Relaxed surfaces of Ti4OsBi2 (I4/mcm)

Miller indices refer to the conventional cell with roughly a = 10.5 Å, c = 4.9 Å. A slab's termination, or an adsorbate's site, needn't be the most stable one. Unless it was free, the lattice is the bulk crystal's, which may come from another functional.

A (110) slab (8 Bi, 4 Os and 16 Ti atoms), relaxed in PBEsol:
28
Lattice="4.9836 0 0 2.4918 7.444 0 0 0 29.588" pbc="T T F"
Bi 4.984 1.243 7.344
Ti 2.492 0.85 8.884
Ti 2.492 6.533 9.078
Bi 2.492 3.726 9.298
Ti 4.984 2.112 10.176
Ti 4.984 5.22 10.29
Os 3.759 7.417 11.082
Os 6.209 7.417 11.082
Ti 2.492 2.177 11.896
Ti 2.492 5.271 11.977
Bi 4.984 3.685 12.755
Ti 4.984 0.85 13.211
Ti 4.984 6.553 13.241
Bi 2.492 1.659 14.77
Bi 2.492 5.785 14.818
Ti 4.984 0.891 16.347
Ti 4.984 6.594 16.377
Bi 4.984 3.759 16.833
Ti 2.492 2.173 17.611
Ti 2.492 5.267 17.692
Os 1.225 0.027 18.506
Os 3.759 0.027 18.506
Ti 4.984 2.224 19.298
Ti 4.984 5.332 19.412
Bi 2.492 3.718 20.29
Ti 2.492 0.911 20.51
Ti 2.492 6.594 20.704
Bi 4.984 6.201 22.244

A (211) slab (16 Bi, 8 Os and 32 Ti atoms), relaxed in PBEsol:
56
Lattice="7.85 0 0 -2.3729 10.2793 0 0 0 28.9568" pbc="T T F"
Bi 4.194 5.565 7.447
Ti -1.174 6.843 7.79
Bi -2.178 9.463 8.11
Os 0.521 4.194 8.618
Ti 2.794 3.632 8.981
Ti 0.125 1.877 9.126
Ti 2.097 6.413 9.327
Ti 5.951 4.316 9.442
Os -0.314 6.319 9.904
Ti 0.032 8.777 9.877
Ti 5.029 7.157 9.963
Bi 2.473 1.409 10.686
Bi 2.767 8.999 10.7
Ti 0.858 4.042 11.008
Ti 5.463 10.014 11.106
Bi 3.571 4.985 11.441
Bi 6.244 2.317 11.483
Os -1.094 7.796 11.897
Ti 1.213 6.819 12.156
Ti 6.306 5.295 12.275
Ti 0.477 9.76 12.74
Ti 4.259 7.56 12.854
Ti 0.804 1.736 13.191
Ti 5.814 0.148 13.366
Os -1.97 9.466 13.594
Bi 0.757 4.672 14.013
Bi 3.503 2.044 14.207
Ti 6.223 2.996 14.491
Ti -0.746 7.283 14.466
Bi 1.974 8.236 14.75
Bi 4.72 5.607 14.944
Os 7.447 0.813 15.363
Ti -0.337 10.131 15.591
Ti 4.673 8.543 15.766
Ti 1.218 2.719 16.103
Ti 5 0.519 16.217
Ti -0.829 4.984 16.682
Ti 4.264 3.46 16.801
Os 6.571 2.483 17.06
Bi 1.906 5.294 17.516
Bi -0.767 7.962 17.474
Ti 0.014 0.265 17.851
Ti 4.619 6.237 17.949
Bi 2.71 1.281 18.257
Bi 3.004 8.871 18.271
Ti 0.448 3.123 18.994
Ti 5.445 1.502 19.08
Os 5.792 3.96 19.052
Ti -0.474 5.964 19.514
Ti 3.38 3.866 19.63
Ti 5.352 8.402 19.83
Ti 2.683 6.648 19.976
Os 4.957 6.085 20.339
Bi 7.655 0.816 20.847
Ti 6.651 3.436 21.167
Bi 1.283 4.714 21.509

A (001) slab (20 Bi, 10 Os and 40 Ti atoms), relaxed in PBEsol with the first 28 atoms held:
70
Lattice="10.5274 0 0 0 10.5274 0 0 0 25.9131" pbc="T T F"
Os 0 0 11.088
Os 5.264 5.264 11.088
Ti 8.387 0.906 12.334
Bi 3.8 1.464 12.334
Ti 0.906 2.141 12.334
Ti 6.17 3.123 12.334
Bi 9.064 3.8 12.334
Ti 3.123 4.357 12.334
Ti 7.405 6.17 12.334
Bi 1.464 6.727 12.334
Ti 4.357 7.405 12.334
Ti 9.621 8.387 12.334
Bi 6.727 9.064 12.334
Ti 2.141 9.621 12.334
Os 0 0 13.58
Os 5.264 5.264 13.58
Ti 2.141 0.906 14.825
Bi 6.727 1.464 14.825
Ti 9.621 2.141 14.825
Ti 4.357 3.123 14.825
Bi 1.464 3.8 14.825
Ti 7.405 4.357 14.825
Ti 3.123 6.17 14.825
Bi 9.064 6.727 14.825
Ti 6.17 7.405 14.825
Ti 0.906 8.387 14.825
Bi 3.8 9.064 14.825
Ti 8.387 9.621 14.825
Bi 3.661 1.602 7.245
Bi 8.925 3.661 7.245
Bi 1.602 6.866 7.245
Bi 6.866 8.925 7.245
Ti 8.376 0.825 7.607
Ti 0.825 2.151 7.607
Ti 6.088 3.113 7.607
Ti 3.113 4.439 7.607
Ti 7.415 6.088 7.607
Ti 4.439 7.415 7.607
Ti 9.703 8.376 7.607
Ti 2.151 9.703 7.607
Os 0 0 8.355
Os 5.264 5.264 8.355
Ti 2.098 0.932 9.901
Bi 6.654 1.39 9.9
Ti 9.596 2.098 9.901
Ti 4.332 3.166 9.901
Bi 1.39 3.873 9.9
Ti 7.361 4.332 9.901
Ti 3.166 6.195 9.901
Bi 9.137 6.654 9.9
Ti 6.195 7.361 9.901
Ti 0.932 8.43 9.901
Bi 3.873 9.137 9.9
Ti 8.43 9.596 9.901
Os 0 0 16.079
Os 5.264 5.264 16.079
Ti 8.557 0.742 17.395
Ti 0.742 1.97 17.395
Ti 6.005 3.293 17.395
Ti 3.293 4.522 17.395
Ti 7.234 6.005 17.395
Ti 4.522 7.234 17.395
Ti 9.786 8.557 17.395
Ti 1.97 9.786 17.395
Bi 3.643 1.621 17.483
Bi 8.906 3.643 17.483
Bi 1.621 6.885 17.483
Bi 6.885 8.906 17.483
Os 0 0 18.759
Os 5.264 5.264 18.759

A (411) slab (20 Bi, 10 Os and 40 Ti atoms), relaxed in PBEsol:
70
Lattice="10.5496 0 0 1.7213 11.5195 0 0 0 25.175" pbc="T T F"
Bi 7.845 3.855 7.376
Os 4.729 1.206 7.625
Ti 10.766 2.985 7.589
Ti 2.275 0.582 7.832
Bi 7.597 7.829 7.86
Ti 2.33 5.351 8.057
Os 2.682 2.883 8.208
Bi 11.599 8.071 8.174
Ti 9.45 10.03 8.176
Ti 5.046 3.697 8.395
Ti 9.78 5.817 8.38
Bi 9.768 0.486 8.504
Ti 6.622 10.488 8.48
Ti 6.918 1.321 8.659
Bi 4.413 6.545 9.517
Os 0.876 4.178 9.594
Ti 7.254 5.585 9.794
Ti 4.183 1.271 10.016
Ti 9.037 3.096 10.053
Bi 4.065 10.331 10.064
Ti 1.238 1.665 10.288
Ti 9.386 8.081 10.257
Ti 6.44 8.449 10.564
Ti 3.253 3.982 10.718
Ti 1.494 6.546 10.662
Bi 8.352 10.865 10.726
Os 9.664 5.444 10.909
Bi 6.187 3.065 11.019
Bi 11.414 9.252 11.915
Os 7.926 6.818 12.055
Ti 3.746 8.224 12.053
Ti 5.496 5.795 12.157
Ti 0.613 3.904 12.342
Bi 9.427 1.505 12.42
Ti 5.878 10.685 12.435
Ti 8.158 4.303 12.74
Bi 2.888 1.964 12.755
Ti 2.874 11.084 12.833
Ti 8.541 9.193 13.018
Ti 10.291 6.764 13.122
Os 6.11 8.17 13.12
Bi 2.622 5.736 13.26
Bi 6.128 0.403 14.156
Os 4.372 9.544 14.266
Bi 5.684 4.123 14.449
Ti 1.992 8.442 14.513
Ti 10.783 11.006 14.457
Ti 7.596 6.539 14.611
Ti 0.528 1.804 14.887
Ti 4.65 6.907 14.918
Ti 3.278 0.372 15.122
Bi 9.971 4.657 15.111
Ti 8.132 2.197 15.159
Ti 6.782 9.403 15.381
Os 2.611 10.81 15.581
Bi 9.624 8.443 15.658
Ti 5.397 2.148 16.516
Bi 2.547 2.982 16.671
Ti 7.414 4.5 16.695
Ti 4.257 9.171 16.795
Ti 8.991 11.291 16.78
Os 9.634 0.586 16.967
Ti 4.587 4.958 16.999
Bi 2.438 6.917 17.001
Ti 11.706 9.637 17.118
Ti 10.04 2.886 17.343
Bi 6.44 7.159 17.315
Os 7.586 2.262 17.55
Ti 1.549 0.484 17.586
Bi 6.192 11.133 17.799

A (110) slab (8 Bi, 4 Os and 16 Ti atoms), relaxed in PBEsol with the first 12 atoms held:
28
Lattice="4.9836 0 0 2.4918 7.444 0 0 0 28.0207" pbc="T T F"
Bi 4.984 3.722 11.157
Ti 4.984 0.873 11.659
Ti 4.984 6.571 11.659
Bi 2.492 1.652 13.227
Bi 2.492 5.792 13.227
Ti 4.984 0.873 14.794
Ti 4.984 6.571 14.794
Bi 4.984 3.722 15.297
Ti 2.492 2.155 16.076
Ti 2.492 5.289 16.076
Os 1.246 0 16.949
Os 3.738 0 16.949
Ti 2.492 0.891 7.505
Ti 2.492 6.553 7.505
Bi 2.492 3.722 7.689
Ti 4.984 2.171 8.676
Ti 4.984 5.273 8.676
Os 1.246 0 9.446
Os 3.738 0 9.446
Ti 2.492 2.158 10.389
Ti 2.492 5.286 10.389
Ti 4.984 2.135 17.834
Ti 4.984 5.309 17.834
Bi 2.492 3.722 18.665
Ti 2.492 0.886 19.098
Ti 2.492 6.558 19.098
Bi 4.984 1.511 20.686
Bi 4.984 5.933 20.686

A (001) slab (20 Bi, 10 Os and 40 Ti atoms), relaxed in PBEsol:
70
Lattice="10.5274 0 0 0 10.5274 0 0 0 27.159" pbc="T T F"
Os 0 0 7.169
Bi 6.889 1.607 8.443
Bi 1.607 3.639 8.443
Bi 8.92 6.889 8.443
Bi 3.639 8.92 8.443
Ti 1.972 0.733 8.539
Ti 9.794 1.972 8.539
Ti 0.733 8.555 8.539
Ti 8.555 9.794 8.539
Ti 4.428 3.125 8.815
Ti 7.403 4.428 8.815
Ti 3.125 6.1 8.815
Ti 6.1 7.403 8.815
Os 5.264 5.264 9.548
Os 0 0 9.855
Ti 8.399 0.958 11.117
Bi 3.841 1.393 11.075
Ti 0.958 2.128 11.117
Ti 6.177 3.147 11.125
Bi 9.134 3.841 11.075
Ti 3.147 4.35 11.125
Ti 7.38 6.177 11.125
Bi 1.393 6.686 11.075
Ti 4.35 7.38 11.125
Ti 9.569 8.399 11.117
Bi 6.686 9.134 11.075
Ti 2.128 9.569 11.117
Os 5.264 5.264 12.245
Os 0 0 12.342
Ti 2.159 0.894 13.58
Bi 6.739 1.486 13.58
Ti 9.633 2.159 13.58
Ti 4.38 3.14 13.58
Bi 1.486 3.789 13.58
Ti 7.388 4.38 13.58
Ti 3.14 6.147 13.58
Bi 9.041 6.739 13.58
Ti 6.147 7.388 13.58
Ti 0.894 8.368 13.58
Bi 3.789 9.041 13.58
Ti 8.368 9.633 13.58
Os 0 0 14.817
Os 5.264 5.264 14.914
Ti 8.399 0.958 16.042
Ti 0.958 2.128 16.042
Ti 6.177 3.147 16.034
Ti 3.147 4.35 16.034
Ti 7.38 6.177 16.034
Ti 4.35 7.38 16.034
Ti 9.569 8.399 16.042
Ti 2.128 9.569 16.042
Bi 3.841 1.393 16.084
Bi 9.134 3.841 16.084
Bi 1.393 6.686 16.084
Bi 6.686 9.134 16.084
Os 0 0 17.304
Os 5.264 5.264 17.611
Ti 4.428 3.125 18.344
Ti 7.403 4.428 18.344
Ti 3.125 6.1 18.344
Ti 6.1 7.403 18.344
Ti 1.972 0.733 18.62
Ti 9.794 1.972 18.62
Ti 0.733 8.555 18.62
Ti 8.555 9.794 18.62
Bi 6.889 1.607 18.716
Bi 1.607 3.639 18.716
Bi 8.92 6.889 18.716
Bi 3.639 8.92 18.716
Os 0 0 19.99

A (301) slab (16 Bi, 8 Os and 32 Ti atoms), relaxed in PBEsol:
56
Lattice="10.5274 0 0 5.2637 9.1427 0 0 0 26.8085" pbc="T T F"
Ti 5.968 8.664 7.45
Bi 1.563 2.232 7.47
Os 5.093 5.687 8.544
Ti 13.852 7.585 8.535
Ti 3.11 4.346 8.707
Ti 9.65 1.313 8.865
Bi 8.982 4.248 8.872
Bi 6.844 0.817 9.221
Ti 6.156 3.66 9.469
Os 5.472 8.1 9.621
Ti 2.118 0.592 9.841
Ti 7.326 6.43 9.863
Bi 11.971 6.255 10.23
Ti 11.395 3.262 10.287
Ti 4.406 5.81 10.826
Bi 3.83 2.807 10.955
Ti 8.424 2.542 11.244
Ti 13.724 8.59 11.242
Os 10.626 0.915 11.295
Ti 9.607 5.287 11.644
Bi 9.07 8.266 11.623
Bi 6.711 4.841 12.232
Ti 6.12 7.867 12.274
Ti 12.638 4.612 12.643
Os 10.513 3.003 12.74
Ti 2.129 1.481 12.801
Bi 6.736 1.178 13.138
Ti 11.445 7.345 13.064
Ti 9.61 0.804 13.744
Bi 14.319 6.971 13.67
Ti 8.398 6.669 14.007
Os 10.542 5.146 14.069
Ti 8.417 3.537 14.166
Ti 4.407 0.282 14.535
Bi 3.816 3.308 14.577
Ti 11.447 2.863 15.164
Bi 6.721 9.026 15.186
Os 10.429 7.234 15.513
Ti 12.63 5.608 15.564
Ti 12.594 8.702 15.566
Bi 6.698 5.343 15.853
Ti 6.121 2.34 15.982
Ti 9.66 4.888 16.521
Bi 9.084 1.895 16.578
Ti 3.201 1.719 16.946
Ti 8.409 7.558 16.967
Os 5.056 0.049 17.187
Ti 4.371 4.49 17.34
Bi 14.211 7.333 17.588
Bi 12.073 3.902 17.937
Ti 11.405 6.836 17.944
Ti 7.418 3.804 18.102
Ti 7.203 0.564 18.274
Os 5.435 2.463 18.265
Bi 8.964 5.918 19.338
Ti 9.823 8.629 19.359

A (111) slab (20 Bi, 10 Os and 40 Ti atoms), relaxed in PBEsol with the first 26 atoms held:
70
Lattice="11.6474 0 0 -2.1323 11.4506 0 0 0 25.3799" pbc="T T F"
Ti 1.935 1.194 11.105
Ti 3.938 3.604 11.105
Ti 8.646 1.359 11.491
Bi 8.192 7.711 11.538
Ti 2.872 8.427 11.491
Os 11.114 0.443 11.655
Os 4.224 6.168 11.655
Ti 6.692 5.252 11.818
Ti -1.313 9.635 11.818
Bi 5.014 10.351 11.771
Ti -0.247 3.007 12.204
Ti 1.756 5.418 12.204
Bi 6.08 2.478 12.69
Bi 1.302 10.745 12.69
Ti 5.626 7.805 13.176
Ti 7.63 10.216 13.176
Bi 2.368 2.871 13.609
Ti 8.696 3.588 13.562
Ti 0.69 7.97 13.562
Os 10.048 1.329 13.725
Os 3.158 7.054 13.725
Bi -0.809 5.512 13.841
Ti 0.869 0.413 13.889
Ti 4.511 4.796 13.889
Ti 7.58 0.578 14.275
Ti 3.444 9.618 14.275
Bi 7.302 8.45 7.608
Ti 5.011 6.825 7.713
Ti 8.481 11 7.713
Ti 1.911 1.268 8.398
Ti 3.861 3.615 8.398
Bi 8.25 0.839 8.544
Bi 3.311 8.911 8.544
Ti 7.622 6.077 9.233
Ti 9.694 8.57 9.233
Bi 4.571 1.041 9.436
Os 5.394 5.145 9.373
Os -1.445 10.931 9.373
Ti 10.818 1.769 9.58
Ti 2.867 6.217 9.58
Bi 1.246 3.804 9.677
Ti 6.636 3.006 9.774
Ti 0.885 10.102 9.774
Ti 5.546 7.841 10.191
Ti 7.58 10.288 10.191
Bi 9.243 4.143 10.615
Bi 0.245 7.331 10.615
Bi 7.152 5.925 14.718
Bi 9.758 9.06 14.718
Ti -0.17 2.949 15.214
Ti 1.827 5.353 15.214
Ti 6.454 3.156 15.575
Ti 0.704 10.253 15.575
Bi 4.97 0.709 15.824
Bi 5.998 9.534 15.843
Ti 4.562 7.048 15.85
Ti 8.179 11.4 15.85
Os 9.102 2.17 15.971
Os 2.158 7.831 15.971
Ti 8.971 4.557 16.428
Ti -0.213 7.522 16.428
Bi 1.25 0.798 16.959
Bi 4.202 4.35 16.959
Ti 7.478 0.904 17.182
Ti 3.106 9.658 17.182
Os 7.323 3.3 17.693
Bi -0.064 4.892 17.703
Os 0.722 9.373 17.693
Ti 10.616 2.246 17.764
Ti 2.36 6.328 17.764
